Relaxed surfaces of Y2MgGa2 (P4/mbm)

Miller indices refer to the conventional cell with roughly a = 7.3 Å, c = 4.2 Å. A slab's termination, or an adsorbate's site, needn't be the most stable one. Unless it was free, the lattice is the bulk crystal's, which may come from another functional.

A (201) slab (16 Ga, 8 Mg and 16 Y atoms), relaxed in PBEsol:
40
Lattice="7.3264 0 0 0 11.1663 0 0 0 24.9648" pbc="T T F"
Ga 6.344 3.113 7.703
Ga 4.645 8.696 7.703
Y 6.018 0.105 7.982
Y 4.972 5.688 7.982
Mg 3.687 2.514 8.513
Mg 7.302 8.097 8.513
Y 1.203 4.818 8.797
Y 2.461 10.402 8.797
Ga 0.929 1.796 8.852
Ga 2.734 7.379 8.852
Ga 4.573 0.552 10.418
Ga 6.416 6.135 10.418
Y 6.102 3.101 10.769
Y 4.888 8.684 10.769
Mg 3.657 5.516 11.06
Mg 0.006 11.099 11.06
Y 2.354 2.384 11.537
Y 1.31 7.967 11.537
Ga 0.903 4.963 11.787
Ga 2.76 10.546 11.787
Ga 4.567 3.725 13.178
Ga 6.423 9.308 13.178
Y 4.973 0.721 13.428
Y 6.017 6.304 13.428
Mg 7.32 3.172 13.905
Mg 3.669 8.755 13.905
Y 1.225 0.004 14.196
Y 2.438 5.587 14.196
Ga 2.753 2.553 14.547
Ga 0.91 8.136 14.547
Ga 6.397 1.309 16.113
Ga 4.592 6.892 16.113
Y 4.866 3.87 16.168
Y 6.124 9.453 16.168
Mg 3.639 0.591 16.451
Mg 0.024 6.174 16.451
Y 1.309 3 16.983
Y 2.354 8.583 16.983
Ga 2.681 5.575 17.261
Ga 0.982 11.158 17.261

A (211) slab (32 Ga, 16 Mg and 32 Y atoms), relaxed in PBEsol:
80
Lattice="11.1663 0 0 -4.807 15.6612 0 0 0 25.6459" pbc="T T F"
Mg 1.67 0.524 8.057
Y 1.645 7.342 8.65
Y 4.796 15.137 8.595
Ga 5.391 3.856 8.655
Ga -1.363 7.603 8.716
Ga -2.583 11.599 8.714
Ga 1.835 15.412 8.678
Y 7.111 6.26 8.901
Y -0.808 13.962 8.928
Mg -0.807 4.904 9.012
Ga -0.282 2.152 9.118
Y 2.348 3.616 9.098
Y 5.572 11.328 9.082
Mg 2.437 12.707 9.097
Ga 4.138 5.976 9.204
Ga 2.935 9.949 9.218
Ga -3.858 13.743 9.161
Y 7.871 2.451 9.38
Y -0.08 10.271 9.422
Mg 4.695 1.418 10.086
Mg 8.02 9.291 10.3
Y 1.594 0.416 11.134
Ga 8.512 4.789 11.119
Y 4.755 8.269 11.054
Ga 9.76 0.899 11.158
Ga 1.76 8.74 11.231
Ga 0.532 12.571 11.192
Mg 5.538 13.682 11.518
Y 2.378 15.071 11.547
Y 5.524 4.528 11.597
Mg 2.406 5.884 11.594
Y -0.769 7.203 11.582
Y -2.478 12.372 11.666
Ga 2.947 3.052 11.849
Ga 7.33 7.002 11.796
Ga -0.638 14.8 11.814
Y -0.059 3.505 11.919
Ga 6.137 10.836 11.854
Y 3.124 11.308 12.034
Mg 7.977 2.453 12.806
Mg -0.065 10.257 12.84
Y 4.788 1.403 13.612
Y 7.97 9.206 13.727
Ga 1.775 1.874 13.792
Ga 0.582 5.708 13.85
Ga 4.965 9.658 13.797
Ga 3.743 13.571 13.832
Y 10.39 0.339 13.98
Y 2.388 8.182 14.048
Y 8.68 5.507 14.064
Mg 5.505 6.826 14.052
Y 0.726 13.301 14.099
Mg -2.434 14.689 14.128
Ga 6.151 3.97 14.415
Ga 7.38 0.139 14.454
Ga -0.6 7.922 14.527
Ga -1.848 11.811 14.488
Y 6.317 12.295 14.512
Y 3.157 4.441 14.592
Mg -0.108 3.42 15.346
Mg 3.216 11.292 15.56
Y 7.992 2.439 16.224
Y 0.041 10.259 16.266
Ga 4.977 2.761 16.428
Ga 3.773 6.735 16.442
Mg 5.475 0.003 16.549
Y 5.564 9.094 16.548
Ga -2.973 10.558 16.527
Ga -4.203 14.628 16.485
Y 2.34 1.383 16.564
Mg 8.719 7.807 16.634
Y 0.801 6.45 16.745
Y 3.913 14.41 16.718
Ga 10.495 1.112 16.932
Ga 9.275 5.108 16.93
Y 6.266 5.369 16.996
Ga 2.521 8.854 16.991
Ga 1.27 12.96 16.968
Y -1.692 13.235 17.051
Mg 6.242 12.186 17.589

A (100) slab (16 Ga, 8 Mg and 16 Y atoms), relaxed in PBEsol:
40
Lattice="4.2134 0 0 0 14.6528 0 0 0 29.9528" pbc="T T F"
Mg 2.107 14.56 7.836
Ga 2.107 11.869 8.645
Ga 2.107 4.467 8.688
Y 0 2.435 9.007
Y 0 9.799 8.965
Y 0 6.128 10.019
Y 0 13.451 10.06
Ga 2.107 8.242 10.288
Ga 2.107 1.002 10.437
Mg 2.107 10.99 11.339
Mg 2.107 3.681 11.398
Ga 2.107 6.414 12.178
Ga 2.107 13.737 12.239
Y 0 1.241 12.636
Y 0 8.581 12.55
Y 0 4.95 13.708
Y 0 12.257 13.71
Ga 2.107 2.752 14.074
Ga 2.107 10.087 14.056
Mg 2.107 7.333 14.943
Mg 2.107 14.647 15.01
Ga 2.107 4.574 15.879
Ga 2.107 11.892 15.897
Y 0 2.377 16.244
Y 0 9.722 16.243
Y 0 6.086 17.317
Y 0 13.398 17.402
Ga 2.107 8.242 17.714
Ga 2.107 0.912 17.775
Mg 2.107 3.645 18.555
Mg 2.107 10.989 18.614
Ga 2.107 6.325 19.516
Ga 2.107 13.738 19.665
Y 0 1.199 19.934
Y 0 8.528 19.892
Y 0 4.892 20.945
Y 0 12.18 20.988
Ga 2.107 2.859 21.265
Ga 2.107 10.11 21.308
Mg 2.107 7.419 22.117

A (001) slab (12 Ga, 6 Mg and 12 Y atoms), relaxed in PBEsol with the first 10 atoms held:
30
Lattice="7.3264 0 0 0 7.3264 0 0 0 25.8335" pbc="T T F"
Y 2.393 1.27 11.863
Y 6.056 2.393 11.863
Y 1.27 4.933 11.863
Y 4.933 6.056 11.863
Mg 0 0 13.97
Ga 4.572 0.909 13.97
Ga 0.909 2.755 13.97
Mg 3.663 3.663 13.97
Ga 6.418 4.572 13.97
Ga 2.755 6.418 13.97
Y 2.375 1.288 7.776
Y 6.039 2.375 7.776
Y 1.288 4.951 7.776
Y 4.951 6.039 7.776
Ga 4.568 0.905 9.746
Ga 0.905 2.758 9.746
Ga 6.422 4.568 9.746
Ga 2.758 6.422 9.746
Mg 0 0 9.811
Mg 3.663 3.663 9.811
Y 2.384 1.279 16.062
Y 6.047 2.384 16.062
Y 1.279 4.943 16.062
Y 4.943 6.047 16.062
Mg 0 0 17.965
Ga 4.575 0.912 18.005
Ga 0.912 2.751 18.005
Mg 3.663 3.663 17.965
Ga 6.414 4.575 18.005
Ga 2.751 6.414 18.005

A (310) slab (20 Ga, 10 Mg and 20 Y atoms), relaxed in PBEsol:
50
Lattice="4.2134 0 0 0 23.1681 0 0 0 25.7347" pbc="T T F"
Ga 2.107 20.799 7.753
Y 0 9.655 7.984
Y 0 13.468 7.953
Ga 2.107 1.761 8.236
Ga 2.107 7.533 8.217
Mg 2.107 4.63 8.291
Mg 2.107 16.229 8.333
Y 0 22.72 8.609
Ga 2.107 11.554 8.722
Y 0 18.942 8.727
Ga 2.107 13.87 9.953
Y 0 6.6 10.1
Y 0 2.717 10.193
Ga 2.107 17.999 10.547
Ga 2.107 0.549 10.558
Mg 2.107 9.276 10.561
Mg 2.107 20.855 10.619
Y 0 15.787 10.891
Y 0 11.924 11.016
Ga 2.107 4.607 11.123
Ga 2.107 6.939 12.266
Y 0 18.978 12.546
Y 0 22.816 12.457
Ga 2.107 16.798 12.849
Mg 2.107 2.317 12.867
Ga 2.107 11.004 12.885
Mg 2.107 13.901 12.867
Y 0 8.824 13.189
Y 0 4.985 13.277
Ga 2.107 20.863 13.469
Ga 2.107 0.027 14.612
Y 0 15.878 14.719
Y 0 12.014 14.843
Mg 2.107 6.947 15.116
Ga 2.107 4.084 15.176
Ga 2.107 9.803 15.188
Mg 2.107 18.526 15.173
Y 0 1.917 15.542
Y 0 21.202 15.635
Ga 2.107 13.931 15.782
Y 0 8.859 17.008
Ga 2.107 16.248 17.013
Y 0 5.082 17.126
Mg 2.107 0.003 17.444
Mg 2.107 11.572 17.402
Ga 2.107 2.873 17.499
Ga 2.107 20.269 17.518
Y 0 14.334 17.782
Y 0 18.147 17.751
Ga 2.107 7.003 17.982

A (301) slab (20 Ga, 10 Mg and 20 Y atoms), relaxed in PBEsol:
50
Lattice="7.3264 0 0 0 14.6099 0 0 0 26.3802" pbc="T T F"
Ga 4.69 13.402 7.866
Y 2.459 0.634 8.576
Y 4.978 10.483 8.56
Ga 6.335 7.866 8.727
Mg 7.303 12.953 8.69
Ga 2.712 12.327 9.143
Y 6.042 4.903 9.542
Y 1.199 9.772 9.496
Ga 4.6 2.302 9.621
Mg 3.68 7.428 9.585
Ga 0.935 6.786 10.044
Y 2.423 4.23 10.445
Mg 7.275 1.772 10.597
Y 4.882 13.976 10.786
Ga 6.406 11.394 10.872
Ga 2.742 1.384 11.34
Mg 3.652 10.905 11.604
Y 6.084 8.465 11.708
Y 1.296 13.405 11.65
Ga 4.566 5.854 11.794
Ga 0.905 10.48 12.403
Mg 0.01 5.392 12.56
Y 2.357 7.889 12.583
Y 4.957 2.969 12.672
Ga 6.425 0.424 13.013
Ga 2.762 4.973 13.367
Y 1.294 2.427 13.708
Mg 3.673 0.004 13.821
Y 6.02 12.118 13.798
Ga 4.568 9.526 13.977
Ga 0.902 14.152 14.586
Y 4.959 6.602 14.73
Y 2.421 11.542 14.672
Mg 7.315 9.101 14.776
Ga 6.405 4.012 15.04
Ga 2.743 8.613 15.508
Y 1.219 6.03 15.594
Mg 3.612 3.624 15.784
Y 6.086 1.167 15.935
Ga 4.598 13.221 16.336
Y 2.379 0.493 16.838
Ga 0.937 3.095 16.76
Mg 0.016 12.578 16.796
Y 4.862 10.235 16.885
Ga 6.376 7.679 17.237
Mg 3.64 7.053 17.691
Ga 2.672 12.141 17.653
Y 6.122 4.763 17.804
Y 1.315 9.524 17.82
Ga 1.027 6.605 18.514
